Relaxed surfaces of La4Ga3Si3ClF (R3m)

Miller indices refer to the conventional cell with roughly a = 4.2 Å, c = 53.7 Å. A slab's termination, or an adsorbate's site, needn't be the most stable one. Unless it was free, the lattice is the bulk crystal's, which may come from another functional.

A (0001) slab (1 Cl, 1 F, 3 Ga, 4 La and 3 Si atoms), relaxed in r2SCAN+rVV10 with the first 4 atoms held:
12
Lattice="4.1136 0 0 -2.0568 3.5625 0 0 0 31.9309" pbc="T T F"
La 0 2.375 13.345
Ga 2.057 1.187 15.391
Si 0 0 15.79
La 0 2.375 17.895
F 0 0 7.742
La 0 2.375 8.832
Si 2.057 1.187 10.799
Ga 0 0 11.29
Ga 2.057 1.187 19.964
Si 0 0 20.356
La 0 2.375 22.351
Cl 2.057 1.187 24.081

A (1 0 -1 10) slab (4 Cl, 4 F, 12 Ga, 16 La and 12 Si atoms), relaxed in r2SCAN+rVV10 with the first 20 atoms held:
48
Lattice="4.1136 0 0 0 21.9579 0 0 0 26.8746" pbc="T T F"
La 0 18.007 11.336
Si 2.057 20.325 11.258
Ga 0 4.242 11.716
La 2.057 1.878 11.824
Ga 0 21.473 11.932
Ga 2.057 10.025 12.233
La 0 7.632 12.36
Si 2.057 5.22 12.499
La 2.057 13.253 12.982
Cl 0 15.43 12.994
Si 0 10.933 13.061
F 0 18.547 13.813
Si 0 0.294 14.255
La 2.057 19.934 14.333
Ga 2.057 6.168 14.713
La 0 3.805 14.821
Ga 2.057 1.441 14.928
Ga 0 11.951 15.23
La 2.057 9.559 15.356
Si 0 7.146 15.496
F 0 15.003 7.933
Si 0 18.345 8.293
La 2.057 16.118 8.404
Ga 2.057 2.18 8.566
Ga 2.057 19.556 8.752
La 0 21.783 8.897
Ga 0 7.91 9.098
La 2.057 5.613 9.406
Si 0 3.176 9.494
Cl 2.057 13.426 9.933
Si 2.057 8.941 9.984
La 0 11.237 10.078
F 2.057 16.599 10.758
La 0 15.123 15.935
Cl 2.057 17.341 15.974
Si 2.057 12.876 16.181
F 2.057 20.545 16.82
Si 2.057 2.342 17.237
La 0 21.901 17.211
Ga 0 8.233 17.719
La 2.057 5.764 17.781
Ga 0 3.42 18.103
La 0 11.492 18.349
Si 2.057 9.157 18.545
Ga 2.057 13.903 18.582
La 2.057 17.252 18.839
Si 0 15.183 18.968
Cl 0 19.397 19.07

A (1 0 -1 13) slab (4 Cl, 4 F, 12 Ga, 16 La and 12 Si atoms), relaxed in r2SCAN+rVV10 with the first 24 atoms held:
48
Lattice="4.1136 0 0 -2.0568 24.0717 0 0 0 24.8495" pbc="T T F"
Ga 0 15.115 10.553
Cl 2.057 20.572 10.635
Ga 2.057 9.312 10.76
La 0 18.411 10.894
Si 0 3.427 11.037
La 2.057 12.757 10.977
F 2.057 23.767 11.06
La 0 6.981 11.161
Si 2.057 16.119 11.262
La 2.057 1.137 11.403
Si 0 10.38 11.415
Ga 2.057 4.649 11.563
Ga 2.057 17.399 13.287
Cl 0 22.857 13.368
Ga 0 11.597 13.494
La 2.057 20.695 13.627
La 0 15.041 13.71
F 2.057 1.98 13.793
Si 2.057 5.711 13.77
La 2.057 9.265 13.895
Si 0 18.403 13.995
La 0 3.421 14.137
Si 2.057 12.665 14.149
Ga 0 6.934 14.296
Ga 2.057 12.626 7.711
Ga 0 6.873 7.888
Cl 0 18.156 7.875
Si 2.057 1.097 8.346
La 0 10.386 8.299
La 2.057 16.072 8.259
La 2.057 4.579 8.512
Si 0 13.763 8.459
F 0 21.831 8.462
Ga 0 2.35 8.656
Si 2.057 7.977 8.689
La 2.057 22.969 8.748
Cl 0 1.105 16.227
Ga 2.057 14.026 16.218
La 0 23.047 16.248
Ga 0 19.721 16.259
Si 0 8.185 16.435
La 2.057 17.331 16.421
La 0 11.6 16.584
Si 2.057 21.003 16.626
F 0 4.466 16.722
La 2.057 5.849 16.686
Si 0 15.054 16.917
Ga 2.057 9.327 17.205

A (1 0 -1 10) slab (8 Cl, 8 F, 24 Ga, 32 La and 24 Si atoms), relaxed in r2SCAN+rVV10 with the first 34 atoms held:
96
Lattice="4.1136 0 0 0 43.9157 0 0 0 27.7061" pbc="T T F"
Si 0 0.294 12.09
Si 0 22.252 12.09
La 2.057 19.934 12.168
La 2.057 41.892 12.168
Ga 2.057 6.168 12.548
Ga 2.057 28.126 12.548
La 0 3.805 12.656
La 0 25.763 12.656
Ga 2.057 1.441 12.763
Ga 2.057 23.399 12.763
Ga 0 11.951 13.065
Ga 0 33.909 13.065
La 2.057 9.559 13.191
La 2.057 31.517 13.191
Si 0 7.146 13.331
Si 0 29.104 13.331
La 0 15.179 13.813
Cl 2.057 17.356 13.825
La 0 37.137 13.813
Cl 2.057 39.314 13.825
Si 2.057 12.859 13.893
Si 2.057 34.817 13.893
F 2.057 20.473 14.645
F 2.057 42.431 14.645
Si 2.057 2.22 15.086
Si 2.057 24.178 15.086
La 0 21.861 15.165
La 0 43.818 15.165
Ga 0 8.095 15.545
Ga 0 30.053 15.545
La 2.057 5.731 15.652
La 2.057 27.689 15.652
Ga 0 3.368 15.76
Ga 0 25.326 15.76
La 0 10.954 7.824
Cl 2.057 13.15 7.822
Si 2.057 8.819 8.024
F 2.057 16.942 8.799
F 2.057 38.879 8.769
Si 2.057 20.277 9.119
Si 2.057 42.22 9.123
La 0 18.039 9.23
La 0 39.992 9.241
Ga 0 4.058 9.409
Ga 0 26.063 9.395
Ga 0 21.484 9.577
Ga 0 43.421 9.595
La 2.057 1.733 9.726
La 2.057 23.707 9.73
Ga 2.057 31.791 9.928
La 0 7.471 10.015
Ga 2.057 9.864 10.139
La 0 29.498 10.24
Si 2.057 27.06 10.324
Si 2.057 5.03 10.364
La 2.057 13.199 10.788
Cl 0 15.393 10.806
Si 0 32.819 10.82
Cl 0 37.306 10.768
Si 0 10.899 10.909
La 2.057 35.118 10.912
F 0 18.544 11.585
F 0 40.476 11.593
Ga 2.057 13.9 16.083
Ga 2.057 35.876 16.102
La 0 11.469 16.193
La 0 33.466 16.219
Si 2.057 9.021 16.418
Si 2.057 30.984 16.416
Cl 0 19.33 16.825
La 2.057 39.038 16.774
Cl 0 41.251 16.819
Si 0 14.883 16.922
La 2.057 17.189 16.865
Si 0 36.799 17.029
F 0 0.523 17.665
F 0 22.596 17.857
La 2.057 1.869 18.043
Si 0 4.284 18.048
La 2.057 23.951 18.004
Si 0 26.311 18.034
La 0 7.669 18.64
Ga 2.057 10.142 18.625
La 0 29.672 18.631
Ga 2.057 32.159 18.581
Ga 2.057 5.325 18.944
Ga 2.057 27.335 18.952
La 2.057 13.46 19.203
Ga 0 15.871 19.155
La 2.057 35.411 19.204
Si 0 11.15 19.358
Si 0 33.07 19.415
Ga 0 37.821 19.427
La 0 41.168 19.683
Si 2.057 39.101 19.809
Cl 2.057 43.312 19.93

A (0 1 -1 11) slab (4 Cl, 4 F, 12 Ga, 16 La and 12 Si atoms), relaxed in r2SCAN+rVV10 with the first 20 atoms held:
48
Lattice="4.1136 0 0 2.0568 22.6221 0 0 0 26.9857" pbc="T T F"
La 4.114 6.879 11.326
Si 4.114 15.24 11.421
La 2.057 1.237 11.698
La 2.057 18.087 11.98
Si 4.114 3.88 12.113
La 4.114 12.242 12.21
Si 4.114 20.769 12.422
Ga 2.057 15.045 12.737
Cl 2.057 7.683 13.349
F 4.114 10.148 13.637
Ga 4.114 2.25 13.87
Ga 4.114 19.072 14.131
La 2.057 4.822 14.234
Si 2.057 13.183 14.329
La 2.057 21.802 14.607
La 4.114 16.03 14.888
Si 2.057 1.823 15.021
La 2.057 10.185 15.118
Si 2.057 18.712 15.331
Ga 4.114 12.988 15.646
Ga 4.114 6.669 8.001
Ga 2.057 1.074 8.368
F 4.114 13.404 8.415
La 2.057 8.746 8.547
La 4.114 3.371 8.773
Si 2.057 17.817 8.769
Si 2.057 5.879 9.122
La 4.114 20.16 9.15
Si 4.114 0.105 9.314
La 2.057 14.314 9.3
Ga 4.114 16.916 9.622
Cl 4.114 9.786 10.428
F 2.057 12.258 10.688
Ga 2.057 4.337 10.966
Ga 2.057 21.282 11.273
Cl 4.114 5.662 16.232
F 2.057 8.048 16.519
Ga 2.057 0.281 16.948
La 4.114 2.756 17.243
Ga 2.057 17.142 17.235
Si 4.114 11.19 17.26
La 4.114 19.695 17.503
La 4.114 8.326 17.817
La 2.057 13.888 17.786
Si 2.057 22.032 17.831
Si 4.114 16.26 18.115
Ga 2.057 10.657 18.596
Cl 2.057 4.029 18.798

A (1 0 -1 13) slab (4 Cl, 4 F, 12 Ga, 16 La and 12 Si atoms), relaxed in r2SCAN+rVV10 with the first 12 atoms held:
48
Lattice="4.1136 0 0 -2.0568 24.0717 0 0 0 27.5013" pbc="T T F"
Ga 0 15.115 13.205
Cl 2.057 20.572 13.287
Ga 2.057 9.312 13.412
La 0 18.411 13.546
La 2.057 12.757 13.629
Si 0 3.427 13.689
F 2.057 23.767 13.712
La 0 6.981 13.813
Si 2.057 16.119 13.914
La 2.057 1.137 14.055
Si 0 10.38 14.067
Ga 2.057 4.649 14.214
Cl 2.057 15.63 7.857
La 0 13.468 8.123
Si 2.057 11.381 8.596
Ga 0 6.836 10.55
Ga 2.057 12.683 10.564
Cl 0 18.218 10.574
La 0 10.294 10.742
La 2.057 16.106 10.786
Si 2.057 1.095 11.02
F 0 21.836 11.126
La 2.057 4.569 11.151
Si 0 13.815 11.191
Ga 0 2.343 11.326
Si 2.057 7.918 11.381
La 2.057 22.964 11.424
Ga 2.057 17.454 15.953
Cl 0 22.92 16.01
Ga 0 11.75 16.072
Si 2.057 5.908 16.293
La 2.057 20.806 16.311
La 0 15.076 16.366
La 2.057 9.381 16.531
Si 0 18.529 16.665
F 2.057 2.241 16.774
La 0 3.61 16.793
Ga 0 7.069 16.905
Si 2.057 12.669 16.92
Ga 0 19.803 18.75
Ga 2.057 14.106 18.925
Si 0 8.309 19.022
La 2.057 17.434 19.109
La 2.057 5.982 19.241
F 0 4.472 19.258
La 0 11.663 19.257
Si 0 15.16 19.566
Ga 2.057 9.38 19.865
